Relaxed point defects in MoS4B2 (P-6)

Each is one defect in a periodic cell, named by the atoms that it adds and removes. Nearby atoms may have rearranged, and its site needn't be the most stable one. Unless it was free, the lattice is the bulk crystal's, which may come from another functional.

One interstitial Mo atom (B42Mo22S84, charge -4), loosely relaxed in r2SCAN+rVV10:
148
Lattice="0 0 13.6068 12.2856 7.0931 0 0 14.1862 0" pbc="T T T"
S 2.915 3.707 1.528
S 2.342 6.756 1.548
S 7.613 7.763 1.52
S 1.747 9.807 1.52
S 7.014 10.795 1.549
S 4.096 11.823 1.545
S 12.278 11.821 1.538
S 11.709 14.866 1.54
S 5.844 16.898 1.543
S 8.195 18.912 1.533
S 5.261 5.744 1.554
S 4.678 8.778 1.55
S 9.958 9.797 1.558
S 9.358 12.83 1.553
S 6.434 13.847 1.559
S 3.507 14.849 1.555
S 8.772 15.877 1.556
S 11.102 17.913 1.552
S 0.622 1.784 1.718
S 10.438 6.742 1.695
S 1.231 12.752 1.707
Mo 12.283 21.272 2.861
S 0.577 3.039 5.136
S 3.512 4.049 5.124
S 6.441 5.064 5.118
S 1.17 6.078 5.117
S 9.368 6.069 5.136
S 4.099 7.093 5.109
S 7.027 8.107 5.124
S 1.756 9.124 5.123
S 9.956 9.114 5.141
S 4.684 10.137 5.117
S 7.613 11.151 5.127
S 2.35 12.171 5.137
S 10.537 12.156 5.128
S 5.264 13.174 5.127
S 8.194 14.187 5.116
S 2.919 15.196 5.139
S 11.113 15.202 5.125
S 5.856 16.207 5.127
S 8.781 17.232 5.127
S 11.706 18.251 5.137
S 0.004 0.004 5.181
B 2.331 2.7 5.966
B 5.27 3.714 5.954
B -0.001 4.727 5.972
B 2.924 5.741 5.951
B 5.851 6.753 5.951
B 0.584 7.767 5.953
B 8.783 7.761 5.966
B 3.514 8.783 5.951
B 11.694 8.815 6.009
B 6.436 9.797 5.954
B 1.176 10.819 5.965
B 9.366 10.807 5.97
B 4.098 11.825 5.971
B 7.018 12.838 5.959
B 1.791 13.842 6.007
B 9.947 13.844 5.959
B 4.681 14.862 5.971
B 7.613 15.877 5.959
B 10.531 16.894 5.969
B 8.193 18.914 5.972
B 11.092 19.904 6.006
B 2.335 2.705 7.691
B 5.271 3.716 7.677
B 0.001 4.731 7.691
B 8.189 4.728 7.692
B 2.926 5.744 7.676
B 5.848 6.754 7.676
B 0.585 7.765 7.676
B 8.778 7.762 7.691
B 3.514 8.78 7.675
B 11.7 8.797 7.718
B 6.435 9.797 7.677
B 1.178 10.813 7.69
B 9.365 10.807 7.689
B 4.1 11.82 7.691
B 7.02 12.838 7.683
B 1.772 13.844 7.716
B 9.946 13.844 7.683
B 4.682 14.861 7.689
B 7.613 15.875 7.683
B 10.531 16.892 7.688
B 11.104 19.919 7.714
S 0.593 3.055 8.55
S 3.519 4.06 8.509
S 6.433 5.067 8.521
S 1.175 6.085 8.52
S 9.349 6.077 8.548
S 4.098 7.094 8.517
S 7.015 8.109 8.51
S 1.76 9.112 8.508
S 9.937 9.115 8.537
S 4.686 10.13 8.52
S 7.608 11.15 8.515
S 2.353 12.149 8.548
S 10.535 12.16 8.528
S 5.269 13.172 8.529
S 8.194 14.186 8.526
S 2.93 15.212 8.537
S 11.116 15.198 8.514
S 5.858 16.212 8.515
S 8.779 17.228 8.528
S 11.713 18.234 8.535
S 0.004 0.001 8.553
S 0.578 1.671 11.982
S 2.907 3.715 11.986
S 0 4.735 11.973
S 8.178 4.726 11.969
S 5.254 5.743 11.971
S 2.345 6.758 11.979
S 10.554 6.761 11.98
S 7.612 7.753 11.989
S 4.678 8.774 11.978
S 1.76 9.812 11.986
S 9.939 9.82 11.971
S 7.016 10.802 11.991
S 4.1 11.819 11.975
S 9.351 12.834 11.992
S 1.157 12.854 11.984
S 6.437 13.851 11.994
S 3.53 14.861 11.975
S 11.704 14.863 11.993
S 8.771 15.866 11.986
S 5.839 16.891 11.995
S 11.097 17.881 11.967
Mo 9.386 8.13 13.548
Mo 11.691 10.128 13.546
Mo 0.55 11.158 13.546
Mo 2.932 13.182 13.548
Mo 9.955 19.241 13.536
Mo 0.004 0.007 13.56
Mo 2.347 1.998 13.552
Mo 4.674 4.062 13.564
Mo 1.745 5.073 13.567
Mo 7.01 6.066 13.563
Mo 4.097 7.09 13.567
Mo 1.179 8.106 13.563
Mo 6.428 9.118 13.565
Mo 3.522 10.135 13.567
Mo 8.771 11.146 13.574
Mo 5.855 12.158 13.571
Mo 11.114 13.175 13.568
Mo 8.19 14.186 13.58
Mo 5.271 15.2 13.578
Mo 10.523 16.208 13.572
Mo 7.608 17.221 13.566

One interstitial Mo atom (B42Mo22S84, charge +1, atomic moments summing to 0.8 μB), loosely relaxed in r2SCAN+rVV10:
148
Lattice="0 0 13.6068 12.2856 7.0931 0 0 14.1862 0" pbc="T T T"
S 0.628 1.718 1.52
S 2.928 3.714 1.543
S 10.472 6.73 1.528
S 9.953 9.793 1.549
S 1.15 12.855 1.53
S 3.52 14.871 1.544
S 5.852 16.898 1.548
S 11.093 17.904 1.545
S 8.188 18.91 1.545
S 0.003 4.737 1.563
S 5.267 5.745 1.558
S 2.342 6.756 1.569
S 7.601 7.768 1.554
S 4.674 8.786 1.571
S 1.742 9.806 1.562
S 7.016 10.806 1.563
S 4.095 11.835 1.565
S 9.362 12.836 1.569
S 6.441 13.855 1.565
S 11.704 14.862 1.563
S 8.774 15.876 1.558
Mo 12.235 7.146 2.895
S 0.584 3.038 5.137
S 3.513 4.049 5.121
S 6.441 5.061 5.112
S 1.17 6.077 5.112
S 9.366 6.07 5.139
S 4.099 7.091 5.107
S 7.027 8.103 5.121
S 1.758 9.119 5.121
S 9.962 9.102 5.14
S 4.686 10.134 5.111
S 7.617 11.145 5.115
S 2.348 12.161 5.132
S 10.539 12.158 5.112
S 5.268 13.168 5.114
S 8.194 14.184 5.106
S 2.921 15.196 5.14
S 11.114 15.203 5.118
S 5.852 16.203 5.118
S 8.777 17.226 5.115
S 11.708 18.247 5.14
S 0.008 14.181 5.284
B 2.926 5.743 5.949
B 5.85 6.748 5.949
B 3.517 8.778 5.949
B 6.44 9.795 5.949
B 7.026 12.835 5.948
B 9.943 13.846 5.948
B 7.609 15.868 5.949
B 2.343 2.705 5.968
B 5.27 3.709 5.95
B -0.001 4.737 5.96
B 0.583 7.766 5.951
B 8.772 7.757 5.968
B 11.694 8.823 6.017
B 1.179 10.804 5.967
B 9.366 10.814 5.952
B 4.109 11.816 5.958
B 1.81 13.833 6.01
B 4.69 14.853 5.958
B 10.524 16.882 5.957
B 8.184 18.902 5.962
B 11.084 19.888 6.014
B 2.341 2.706 7.694
B 5.27 3.711 7.675
B 0.001 4.734 7.686
B 2.927 5.744 7.676
B 5.848 6.749 7.676
B 0.584 7.765 7.676
B 8.773 7.761 7.694
B 3.517 8.777 7.676
B 11.702 8.794 7.737
B 6.438 9.795 7.674
B 1.179 10.804 7.693
B 9.366 10.807 7.68
B 4.105 11.816 7.685
B 7.025 12.835 7.675
B 1.773 13.84 7.732
B 9.943 13.845 7.675
B 4.686 14.855 7.684
B 7.61 15.868 7.677
B 10.529 16.885 7.684
B 8.186 18.906 7.688
B 11.106 19.915 7.734
S 0.594 3.056 8.542
S 3.521 4.058 8.509
S 6.436 5.062 8.517
S 1.172 6.081 8.516
S 9.347 6.072 8.542
S 4.099 7.091 8.515
S 7.015 8.107 8.509
S 1.761 9.109 8.51
S 9.938 9.117 8.532
S 4.688 10.13 8.515
S 7.614 11.147 8.505
S 2.358 12.145 8.541
S 10.534 12.159 8.517
S 5.272 13.168 8.518
S 8.194 14.183 8.516
S 2.935 15.207 8.531
S 11.113 15.197 8.508
S 5.857 16.206 8.508
S 8.776 17.222 8.52
S 11.71 18.227 8.531
S 0.005 14.183 8.555
S 0.594 1.715 11.961
S 2.929 3.736 11.987
S 0.003 4.747 11.99
S 8.168 4.722 11.975
S 5.257 5.756 11.999
S 2.343 6.766 12.003
S 10.504 6.759 11.957
S 7.589 7.774 11.995
S 4.671 8.788 12.009
S 1.757 9.798 12.008
S 9.941 9.816 11.991
S 7.016 10.808 12.014
S 4.103 11.818 12.002
S 1.175 12.825 11.976
S 9.361 12.835 12.005
S 6.447 13.846 12.003
S 3.537 14.851 11.977
S 11.71 14.857 12.008
S 8.777 15.864 11.999
S 5.849 16.894 11.999
S 11.11 17.879 11.977
Mo 2.367 2.024 13.546
Mo 12.273 7.107 13.5
Mo 9.934 19.235 13.544
Mo 4.677 4.063 13.576
Mo 1.755 5.074 13.581
Mo 7.016 6.081 13.575
Mo 4.09 7.1 13.591
Mo 1.173 8.109 13.591
Mo 9.346 8.114 13.567
Mo 6.426 9.117 13.589
Mo 3.503 10.143 13.594
Mo 11.701 10.152 13.572
Mo 0.561 11.143 13.575
Mo 8.774 11.149 13.591
Mo 5.851 12.162 13.591
Mo 2.932 13.187 13.573
Mo 11.118 13.173 13.588
Mo 8.195 14.183 13.589
Mo 5.273 15.2 13.58
Mo 10.531 16.206 13.582
Mo 7.604 17.226 13.573

One interstitial Mo atom (B42Mo22S84, charge -1, atomic moments summing to 0.8 μB), loosely relaxed in r2SCAN+rVV10:
148
Lattice="0 0 13.6068 12.2856 7.0931 0 0 14.1862 0" pbc="T T T"
Mo 2.386 1.794 0.015
Mo 4.674 3.798 0.019
Mo 1.793 4.805 0.006
Mo 7.058 5.813 0.008
Mo 3.554 9.881 0.01
Mo 8.81 10.893 0.013
Mo 5.86 11.906 0.036
Mo 2.97 12.893 0.022
Mo 11.161 12.913 0
Mo 0.038 13.928 0
Mo 8.251 13.96 0.034
Mo 10.574 15.951 0.013
Mo 7.672 16.937 0.029
Mo 5.305 14.922 0.189
S 0.611 1.439 1.582
S 2.95 3.457 1.617
S 0.036 4.468 1.583
S 5.29 5.503 1.583
S 2.386 6.5 1.582
S 10.576 6.498 1.581
S 7.654 7.502 1.582
S 4.726 8.525 1.586
S 1.793 9.54 1.572
S 9.986 9.533 1.574
S 7.054 10.526 1.587
S 4.12 11.563 1.629
S 1.188 12.567 1.584
S 9.418 12.572 1.594
S 11.755 14.598 1.584
S 8.839 15.624 1.633
S 11.156 17.643 1.581
S 8.245 18.665 1.588
S 6.592 13.504 1.826
S 3.406 14.572 1.793
S 5.918 16.76 1.782
Mo 5.283 14.923 3.01
S 0.557 3.232 5.092
S 3.473 4.251 5.083
S 6.407 5.26 5.069
S 1.133 6.272 5.085
S 9.323 6.269 5.079
S 4.058 7.284 5.071
S 12.252 7.283 5.086
S 6.984 8.31 5.075
S 1.72 9.312 5.091
S 9.915 9.311 5.096
S 4.648 10.329 5.07
S 7.578 11.352 5.084
S 2.307 12.356 5.08
S 10.51 12.353 5.093
S 5.238 13.416 5.103
S 8.18 14.373 5.095
S 2.888 15.402 5.126
S 11.084 15.395 5.091
S 5.817 16.356 5.128
S 8.743 17.41 5.082
S 11.668 18.436 5.085
B 2.298 2.909 5.942
B 5.221 3.936 5.903
B 8.156 4.916 5.916
B 2.888 5.941 5.919
B 5.813 6.954 5.908
B 0.549 7.959 5.924
B 8.736 7.959 5.917
B 3.477 8.973 5.912
B 11.67 8.971 5.927
B 6.402 9.996 5.915
B 1.136 11.003 5.92
B 9.333 11.005 5.925
B 4.04 11.997 5.906
B 12.255 12.012 5.929
B 7.012 13.032 5.928
B 1.709 14.034 5.937
B 9.928 14.038 5.939
B 7.608 16.049 5.936
B 10.5 17.082 5.923
B 11.077 20.121 5.921
B 4.621 15.052 5.995
B 5.234 3.907 7.636
B 8.155 4.918 7.641
B 2.891 5.939 7.644
B 5.814 6.95 7.635
B 0.549 7.96 7.648
B 8.734 7.958 7.641
B 3.48 8.974 7.637
B 6.401 9.993 7.64
B 1.138 11.004 7.645
B 9.329 11.003 7.649
B 4.064 12.016 7.636
B 10.498 17.084 7.648
B 11.076 20.121 7.647
B 2.303 2.902 7.666
B 11.669 8.971 7.652
B 12.254 12.013 7.654
B 6.989 13.03 7.654
B 1.716 14.038 7.663
B 9.92 14.04 7.663
B 4.634 15.054 7.707
B 7.582 16.061 7.66
S 0.55 3.234 8.497
S 3.486 4.255 8.483
S 6.405 5.26 8.471
S 1.138 6.273 8.489
S 9.32 6.271 8.482
S 4.064 7.287 8.479
S 12.245 7.281 8.494
S 6.982 8.304 8.476
S 1.726 9.312 8.471
S 9.909 9.308 8.475
S 4.648 10.327 8.474
S 7.574 11.341 8.484
S 2.316 12.349 8.485
S 10.505 12.349 8.495
S 5.233 13.356 8.5
S 8.16 14.374 8.501
S 2.876 15.399 8.52
S 11.085 15.401 8.492
S 5.823 16.414 8.491
S 8.746 17.421 8.488
S 11.671 18.438 8.483
S 0.64 1.428 12.023
S 2.964 3.452 12.031
S 0.04 4.474 12.02
S 5.302 5.47 12.033
S 2.385 6.492 12.02
S 10.576 6.496 12.014
S 7.647 7.497 12.023
S 4.724 8.535 12.021
S 1.805 9.543 12.03
S 9.975 9.545 12.029
S 7.047 10.567 12.047
S 4.143 11.574 12.039
S 1.218 12.586 12.028
S 9.38 12.587 12.041
S 11.741 14.602 12.025
S 8.816 15.62 12.042
S 11.148 17.633 12.022
S 8.216 18.639 12.034
S 6.449 13.641 12.134
S 3.62 14.613 12.123
S 5.869 16.563 12.141
Mo 4.132 6.843 13.601
Mo 1.216 7.844 13.603
Mo 9.403 7.842 13.6
Mo 6.477 8.848 13.604
Mo 11.735 9.873 13.598
Mo 0.617 10.888 13.6
Mo 9.985 18.995 13.601

One interstitial Mo atom (B42Mo22S84, charge -3, atomic moments summing to 0.8 μB), relaxed in r2SCAN+rVV10:
148
Lattice="0 0 13.6068 12.2856 7.0931 0 0 14.1862 0" pbc="T T T"
S 2.914 3.712 1.537
S 8.187 4.728 1.542
S 7.62 7.768 1.525
S 1.748 9.807 1.533
S 9.965 9.792 1.54
S 7.019 10.794 1.545
S 4.094 11.826 1.544
S 12.281 11.818 1.537
S 9.363 12.83 1.549
S 3.493 14.853 1.543
S 11.71 14.868 1.543
S 5.837 16.895 1.543
S 11.107 17.926 1.545
S 5.264 5.747 1.553
S 2.34 6.754 1.55
S 4.68 8.781 1.552
S 1.208 12.782 1.646
S 6.432 13.85 1.554
S 8.775 15.881 1.553
S 0.63 1.778 1.676
S 10.445 6.738 1.659
Mo 12.277 7.103 2.843
S 0.58 3.039 5.138
S 3.513 4.049 5.128
S 6.443 5.064 5.122
S 1.17 6.077 5.12
S 9.368 6.069 5.138
S 4.099 7.093 5.113
S 7.027 8.107 5.127
S 1.756 9.121 5.127
S 9.955 9.113 5.141
S 4.684 10.136 5.121
S 7.614 11.15 5.129
S 2.35 12.166 5.138
S 10.537 12.155 5.128
S 5.264 13.172 5.129
S 8.194 14.186 5.121
S 2.921 15.195 5.141
S 11.113 15.201 5.13
S 5.855 16.206 5.13
S 8.781 17.23 5.13
S 11.706 18.246 5.14
S 0.006 14.181 5.187
B 2.334 2.7 5.969
B 5.27 3.713 5.958
B 0.001 4.727 5.972
B 2.925 5.742 5.955
B 5.851 6.753 5.955
B 0.584 7.765 5.957
B 8.781 7.76 5.969
B 3.514 8.781 5.955
B 11.696 8.809 6.003
B 6.437 9.797 5.957
B 1.176 10.814 5.969
B 9.366 10.806 5.97
B 4.098 11.821 5.973
B 7.02 12.837 5.962
B 1.79 13.838 6.006
B 9.946 13.843 5.962
B 4.68 14.86 5.972
B 7.613 15.875 5.962
B 10.531 16.89 5.972
B 8.193 18.913 5.973
B 11.095 19.903 6.006
B 2.337 2.704 7.694
B 5.271 3.715 7.681
B 0.002 4.73 7.693
B 2.927 5.744 7.68
B 5.849 6.753 7.681
B 0.585 7.764 7.681
B 8.777 7.761 7.693
B 3.515 8.779 7.681
B 11.702 8.791 7.716
B 6.435 9.797 7.681
B 1.178 10.809 7.694
B 9.365 10.806 7.691
B 4.1 11.819 7.694
B 7.021 12.837 7.687
B 1.769 13.842 7.718
B 9.945 13.844 7.687
B 4.682 14.86 7.693
B 7.612 15.873 7.687
B 10.531 16.889 7.693
B 8.189 18.913 7.695
B 11.107 19.919 7.718
S 0.592 3.052 8.547
S 3.52 4.058 8.513
S 6.436 5.066 8.525
S 1.174 6.082 8.524
S 9.35 6.076 8.548
S 4.099 7.093 8.521
S 7.016 8.109 8.513
S 1.76 9.111 8.514
S 9.941 9.114 8.534
S 4.686 10.13 8.524
S 7.61 11.149 8.517
S 2.354 12.149 8.548
S 10.536 12.159 8.531
S 5.269 13.171 8.531
S 8.194 14.185 8.528
S 2.93 15.209 8.537
S 11.116 15.197 8.518
S 5.857 16.21 8.519
S 8.778 17.227 8.532
S 11.713 18.233 8.537
S 0.004 14.185 8.553
S 0.583 1.677 11.979
S 2.915 3.724 11.977
S 0.005 4.745 11.966
S 8.173 4.725 11.97
S 5.254 5.745 11.982
S 2.345 6.762 11.983
S 10.541 6.757 11.973
S 7.605 7.756 11.982
S 4.676 8.775 11.983
S 1.762 9.804 11.986
S 9.936 9.823 11.963
S 7.016 10.801 11.993
S 4.104 11.814 11.976
S 1.167 12.839 11.974
S 9.355 12.838 11.993
S 6.438 13.852 11.995
S 3.528 14.861 11.972
S 11.706 14.87 11.996
S 8.773 15.873 11.995
S 5.837 16.892 11.998
S 11.099 17.891 11.971
Mo 2.345 2.024 13.549
Mo 9.375 8.125 13.534
Mo 11.692 10.144 13.532
Mo 0.569 11.154 13.55
Mo 2.931 13.173 13.543
Mo 0.002 14.177 13.535
Mo 9.933 19.251 13.545
Mo 4.667 4.066 13.568
Mo 1.751 5.072 13.564
Mo 7.013 6.071 13.564
Mo 4.093 7.093 13.572
Mo 1.18 8.108 13.567
Mo 6.428 9.108 13.565
Mo 3.516 10.132 13.567
Mo 8.772 11.144 13.571
Mo 5.854 12.154 13.571
Mo 11.12 13.178 13.567
Mo 8.19 14.187 13.58
Mo 5.26 15.197 13.576
Mo 10.528 16.218 13.574
Mo 7.596 17.228 13.57

One interstitial B atom (B43Mo21S84, charge +1), loosely relaxed in r2SCAN+rVV10:
148
Lattice="0 0 13.6068 12.2856 7.0931 0 0 14.1862 0" pbc="T T T"
Mo 2.345 1.988 0.007
Mo 4.637 3.984 0.012
Mo 1.729 5.021 0.005
Mo 6.999 6.009 0.014
Mo 4.078 7.036 0.004
Mo 9.349 8.056 0.008
Mo 6.417 9.057 0.007
Mo 3.502 10.073 0.001
Mo 11.687 10.088 0.007
Mo 0.579 11.096 0.001
Mo 8.745 11.101 0.01
Mo 5.804 12.108 0.007
Mo 2.938 13.102 0.005
Mo 11.095 13.12 0.003
Mo 0 14.137 0.01
Mo 8.174 14.16 0.007
Mo 10.53 16.159 0.006
Mo 7.609 17.151 0.01
Mo 9.935 19.203 0.009
S 0.574 1.641 1.585
S 2.882 3.677 1.598
S 5.239 5.682 1.588
S 2.323 6.707 1.585
S 10.526 6.708 1.59
S 7.594 7.704 1.585
S 4.663 8.716 1.59
S 1.742 9.743 1.578
S 9.925 9.753 1.584
S 6.989 10.75 1.583
S 4.07 11.741 1.6
S 12.262 11.775 1.591
S 1.163 12.782 1.584
S 9.337 12.79 1.586
S 11.699 14.804 1.579
S 8.789 15.825 1.602
S 11.108 17.848 1.581
S 8.181 18.857 1.591
S 6.439 13.776 1.749
S 3.477 14.797 1.739
S 5.843 16.862 1.742
B 5.254 15.146 2.069
S 0.009 0.036 5.103
S 0.595 3.08 5.106
S 3.527 4.094 5.118
S 6.447 5.104 5.114
S 1.177 6.115 5.106
S 9.366 6.115 5.108
S 4.104 7.13 5.105
S 7.025 8.148 5.114
S 1.764 9.152 5.113
S 9.955 9.151 5.114
S 4.689 10.173 5.106
S 7.619 11.187 5.114
S 2.352 12.196 5.107
S 10.542 12.196 5.106
S 5.272 13.208 5.117
S 8.197 14.225 5.109
S 2.932 15.242 5.122
S 11.119 15.241 5.113
S 5.863 16.253 5.142
S 8.783 17.266 5.112
S 11.713 18.28 5.112
B 2.346 2.746 5.947
B 0.008 4.766 5.943
B 8.198 4.766 5.949
B 2.932 5.783 5.944
B 5.856 6.793 5.947
B 0.59 7.802 5.943
B 8.78 7.803 5.945
B 3.52 8.817 5.943
B 11.712 8.817 5.943
B 6.442 9.836 5.945
B 1.18 10.844 5.943
B 9.372 10.844 5.944
B 4.101 11.855 5.946
B 7.03 12.873 5.948
B 1.759 13.882 5.944
B 9.952 13.883 5.943
B 10.538 16.929 5.945
B 11.122 19.967 5.943
B 5.277 3.759 5.959
B 4.687 14.896 5.954
B 7.621 15.912 5.956
B 2.346 2.744 7.673
B 5.276 3.756 7.682
B 0.007 4.765 7.669
B 8.198 4.766 7.675
B 2.931 5.782 7.672
B 5.856 6.792 7.674
B 0.589 7.802 7.668
B 8.78 7.803 7.67
B 3.52 8.816 7.67
B 11.711 8.816 7.67
B 6.442 9.836 7.671
B 1.181 10.844 7.668
B 9.372 10.844 7.67
B 4.102 11.857 7.672
B 7.028 12.873 7.675
B 1.76 13.883 7.672
B 9.951 13.883 7.671
B 4.685 14.895 7.679
B 7.619 15.91 7.681
B 10.538 16.929 7.671
B 11.122 19.967 7.671
S 0.008 0.037 8.509
S 0.592 3.08 8.508
S 3.521 4.095 8.507
S 6.449 5.107 8.515
S 1.175 6.116 8.506
S 9.368 6.117 8.509
S 4.103 7.131 8.512
S 7.025 8.149 8.502
S 1.764 9.151 8.498
S 9.955 9.152 8.499
S 4.688 10.172 8.509
S 7.62 11.185 8.503
S 2.351 12.195 8.507
S 10.543 12.196 8.507
S 5.271 13.206 8.511
S 8.201 14.221 8.514
S 2.928 15.24 8.502
S 11.12 15.24 8.5
S 5.86 16.246 8.507
S 8.787 17.267 8.514
S 11.715 18.28 8.501
S 0.581 1.642 12.035
S 2.901 3.659 12.034
S 5.24 5.669 12.036
S 2.329 6.7 12.021
S 10.526 6.708 12.034
S 7.594 7.698 12.04
S 4.668 8.715 12.023
S 1.744 9.749 12.025
S 9.924 9.753 12.039
S 6.986 10.755 12.038
S 4.08 11.765 12.023
S 12.262 11.77 12.023
S 1.168 12.788 12.031
S 9.329 12.794 12.033
S 6.427 13.788 12.007
S 3.489 14.802 12.008
S 11.691 14.802 12.026
S 8.763 15.82 12.032
S 5.837 16.845 12.019
S 11.1 17.851 12.032
S 8.176 18.849 12.036
Mo 5.25 15.14 13.517
Mo 1.162 8.057 13.603

One interstitial B atom (B43Mo21S84, charge +3), loosely relaxed in r2SCAN+rVV10:
148
Lattice="0 0 13.6068 12.2856 7.0931 0 0 14.1862 0" pbc="T T T"
Mo 2.251 2.059 0.047
Mo 4.565 4.033 0.01
Mo 1.649 5.044 0.012
Mo 6.915 6.06 0.002
Mo 3.989 7.074 0.001
Mo 12.138 7.071 0.044
Mo 1.066 8.088 0.009
Mo 9.264 8.097 0.011
Mo 6.322 9.107 0.002
Mo 3.402 10.13 0.009
Mo 11.594 10.13 0.021
Mo 0.472 11.124 0.016
Mo 8.66 11.14 0.011
Mo 5.728 12.156 0.013
Mo 2.848 13.113 0.044
Mo 11.007 13.158 0.013
Mo 8.084 14.177 0.014
Mo 5.168 15.193 0.019
Mo 10.421 16.194 0.012
Mo 7.505 17.214 0.01
Mo 9.849 19.245 0.013
S 2.824 3.729 1.619
S 8.086 4.718 1.591
S 5.16 5.728 1.586
S 2.239 6.74 1.589
S 10.397 6.741 1.617
S 7.494 7.753 1.576
S 4.566 8.757 1.586
S 1.645 9.774 1.589
S 9.825 9.794 1.59
S 6.899 10.792 1.586
S 4.006 11.781 1.625
S 12.178 11.817 1.601
S 9.249 12.824 1.597
S 6.34 13.837 1.599
B 1.649 14.503 1.555
S 11.598 14.842 1.588
S 8.671 15.86 1.598
S 5.752 16.888 1.593
S 10.997 17.877 1.593
S 0.46 1.694 1.814
S 1.047 12.786 1.811
S 3.439 14.844 1.798
S 0.668 3.054 5.114
S 3.598 4.065 5.113
S 6.518 5.075 5.101
S 1.25 6.088 5.104
S 9.439 6.086 5.105
S 4.177 7.103 5.098
S 7.1 8.118 5.109
S 1.839 9.126 5.108
S 10.031 9.125 5.112
S 4.763 10.146 5.101
S 7.694 11.157 5.104
S 2.423 12.17 5.113
S 10.615 12.169 5.101
S 5.345 13.181 5.107
S 0.08 14.197 5.115
S 8.272 14.196 5.097
S 3.003 15.215 5.137
S 11.194 15.213 5.108
S 5.933 16.217 5.112
S 8.857 17.239 5.099
S 11.787 18.252 5.108
B 5.351 3.725 5.941
B 0.079 4.743 5.939
B 3.006 5.756 5.938
B 5.928 6.763 5.937
B 0.663 7.776 5.936
B 8.854 7.774 5.939
B 3.595 8.79 5.936
B 11.782 8.794 5.946
B 6.517 9.807 5.937
B 1.252 10.814 5.94
B 9.445 10.818 5.936
B 4.179 11.828 5.939
B 7.105 12.845 5.934
B 10.024 13.857 5.933
B 4.766 14.868 5.946
B 7.692 15.883 5.935
B 10.608 16.9 5.936
B 8.268 18.922 5.938
B 11.191 19.935 5.942
B 2.421 2.723 5.95
B 1.832 13.854 5.952
B 2.42 2.718 7.678
B 5.351 3.724 7.669
B 0.079 4.739 7.67
B 3.006 5.755 7.669
B 5.928 6.763 7.666
B 0.664 7.776 7.666
B 8.854 7.775 7.667
B 3.594 8.79 7.666
B 11.783 8.791 7.675
B 6.516 9.808 7.665
B 1.253 10.815 7.669
B 9.445 10.817 7.666
B 4.176 11.83 7.669
B 7.103 12.845 7.666
B 1.833 13.856 7.68
B 10.024 13.857 7.665
B 4.763 14.868 7.674
B 7.691 15.883 7.666
B 10.61 16.902 7.664
B 8.269 18.923 7.667
B 11.194 19.938 7.671
S 0.666 3.054 8.508
S 3.598 4.068 8.502
S 6.519 5.076 8.504
S 1.249 6.088 8.5
S 9.438 6.087 8.502
S 4.177 7.104 8.505
S 7.098 8.119 8.493
S 1.839 9.124 8.495
S 10.027 9.126 8.497
S 4.763 10.145 8.501
S 7.693 11.157 8.495
S 2.423 12.166 8.506
S 10.613 12.17 8.501
S 5.347 13.178 8.501
S 0.079 14.196 8.51
S 8.273 14.196 8.502
S 3.006 15.213 8.503
S 11.194 15.213 8.491
S 5.937 16.219 8.497
S 8.858 17.238 8.501
S 11.786 18.25 8.498
S 2.808 3.687 12.03
S 8.092 4.712 12.028
S 5.156 5.719 12.023
S 2.231 6.736 12.027
S 10.439 6.748 12.036
S 7.504 7.753 12.034
S 4.562 8.766 12.023
S 1.632 9.794 12.035
S 9.85 9.798 12.045
S 6.9 10.802 12.032
S 3.98 11.815 12.022
S 12.171 11.794 12.038
S 9.249 12.824 12.032
S 6.321 13.855 12.037
S 11.596 14.841 12.037
S 8.669 15.859 12.03
S 5.741 16.864 12.039
S 11.02 17.883 12.037
S 0.485 1.664 12.082
S 1.064 12.83 12.076
S 3.391 14.84 12.085
